Relaxed surfaces of AlTaO4 (C2/m)

Miller indices refer to the conventional cell with roughly a = 12.1 Å, b = 3.8 Å, c = 6.5 Å, beta = 107.7°. A slab's termination, or an adsorbate's site, needn't be the most stable one. Unless it was free, the lattice is the bulk crystal's, which may come from another functional.

A (001) slab (4 Al, 16 O and 4 Ta atoms), relaxed in r2SCAN:
24
Lattice="3.7785 0 0 -1.8893 6.0655 0 0 0 25.5367" pbc="T T F"
O 0 0.048 7.389
O 0 3.857 7.511
O 1.889 2.302 7.645
Al 1.889 4.32 7.772
Ta 0 1.805 8.019
O 1.889 4.392 9.559
O 0 1.676 9.817
Ta 1.889 4.251 11.353
O 0 3.759 11.534
Al 0 1.809 11.645
O 1.889 2.174 11.889
O 1.889 6.052 11.932
O 0 1.929 13.648
O 1.889 4.117 13.604
Al 1.889 2.295 13.892
O 1.889 0.345 14.003
Ta 1.889 5.918 14.184
O 1.889 2.428 15.72
O 1.889 5.777 15.978
Ta 1.889 2.298 17.517
Al 1.889 5.849 17.765
O 0 1.801 17.891
O 1.889 0.247 18.026
O 1.889 4.055 18.148

A (110) slab (6 Al, 24 O and 6 Ta atoms), relaxed in r2SCAN:
36
Lattice="6.3529 0 0 -1.8731 6.1789 0 0 0 24.6582" pbc="T T F"
O 1.096 4.466 7.433
O 2.78 2.339 7.92
O 2.968 6.151 8.032
Al 2.764 4.295 8.132
O 4.577 3.945 8.227
Ta 4.548 1.719 8.495
O -0.001 2.287 8.893
Ta -0.026 4.499 8.89
O 1.663 0.118 9.206
Al 1.691 1.892 9.452
O 1.917 3.905 9.727
O 3.795 1.608 10.157
O -0.216 4.106 10.93
O 1.558 1.956 11.383
Al 1.628 3.934 11.594
O 1.747 5.711 11.933
Ta 3.479 1.323 12.116
O 3.38 3.596 12.061
Ta -1.247 4.175 12.542
O 5.205 1.901 12.597
O -1.388 5.965 12.725
Al 0.604 1.564 13.064
O 0.675 3.542 13.276
O 2.448 1.392 13.729
O 4.791 3.889 14.501
O 0.315 1.592 14.931
Al 0.541 3.605 15.206
O 0.569 5.38 15.452
Ta 2.259 0.998 15.768
O 2.233 3.21 15.765
Ta 4.037 3.779 16.163
O 4.009 1.552 16.431
Al 5.821 1.203 16.526
O 3.744 5.526 16.626
O -0.547 3.159 16.738
O 1.137 1.031 17.225

A (40-1) slab (8 Al, 32 O and 8 Ta atoms), relaxed in r2SCAN:
48
Lattice="3.7785 0 0 1.8893 12.4877 0 0 0 26.0483" pbc="T T F"
O 3.779 2.305 7.436
O 1.889 4.366 7.385
Ta 3.779 4.409 7.937
O 3.779 6.247 8.232
O 1.889 8.46 8.243
O 1.889 11.983 8.411
Al 3.779 7.988 8.647
Al 1.889 10.208 8.71
Ta 3.779 1.278 8.932
O 3.779 9.991 8.914
O 1.889 1.373 9.519
O 3.779 3.659 9.619
O 3.779 7.937 10.487
O 1.889 10.071 10.575
O 3.779 1.538 11.132
Ta 3.779 10.142 11.077
Al 3.779 3.482 11.43
O 3.779 11.91 11.415
Al 1.889 1.248 11.456
O 3.779 5.291 11.695
O 1.889 3.199 11.753
Ta 3.779 7.03 12.154
O 1.889 7.16 12.66
O 3.779 9.239 12.718
O 1.889 1.169 13.331
O 3.779 3.247 13.388
Ta 1.889 3.377 13.894
O 3.779 7.208 14.296
O 1.889 5.116 14.354
Al 1.889 6.925 14.618
Al 3.779 9.159 14.592
O 3.779 10.985 14.634
O 1.889 8.869 14.916
Ta 1.889 0.265 14.971
O 3.779 0.336 15.474
O 1.889 2.47 15.562
O 1.889 6.749 16.43
O 3.779 9.034 16.529
O 1.889 0.416 17.134
Ta 1.889 9.129 17.116
Al 3.779 0.199 17.338
Al 1.889 2.419 17.401
O 1.889 10.911 17.638
O 3.779 1.947 17.806
O 1.889 4.16 17.816
Ta 1.889 5.999 18.111
O 1.889 8.102 18.613
O 3.779 6.041 18.663

A (11-1) slab (8 Al, 32 O and 8 Ta atoms), relaxed in r2SCAN:
48
Lattice="6.3529 0 0 -2.9968 6.8545 0 0 0 27.0714" pbc="T T F"
O 3.119 1.654 6.955
O 0.117 1.741 7.107
Ta 4.782 1.136 7.662
Al 1.653 1.705 7.97
O 1.847 6.199 8.037
O -0.171 4.574 8.593
O 1.654 0.255 8.954
Al 1.573 4.804 9.134
O 4.559 1.963 9.262
O 1.892 2.941 9.304
O 3.359 4.81 9.686
Ta -1.224 5.485 9.803
Ta 3.496 2.82 10.672
O 0.745 5.288 10.757
O -1.241 3.702 11.155
O 3.56 1.247 11.567
O -1.364 6.339 11.68
Al 0.448 3.64 11.789
O 2.336 3.664 12.097
O 0.389 1.925 12.258
Al 0.497 6.452 12.267
O 2.245 6.413 12.902
Ta 0.613 0.323 13.09
O 0.367 4.671 13.235
O 2.615 0.104 13.837
Ta 2.369 4.452 13.981
O -2.26 5.216 14.169
O 2.593 2.85 14.813
Al -0.512 5.177 14.804
O 0.645 1.111 14.974
Al 2.534 1.135 15.283
O 1.349 5.291 15.391
O -0.578 3.528 15.504
O 4.223 1.073 15.916
O -0.76 6.342 16.314
Ta -0.514 1.955 16.399
Ta 1.209 6.145 17.269
O 2.979 6.819 17.385
O 1.09 1.834 17.768
O 4.776 2.812 17.81
Al -1.588 6.825 17.938
O 1.328 4.52 18.118
O 3.153 0.201 18.478
O -1.862 5.43 19.034
Al 1.329 3.07 19.101
Ta 4.553 3.639 19.409
O 2.864 3.033 19.964
O -0.137 3.121 20.116
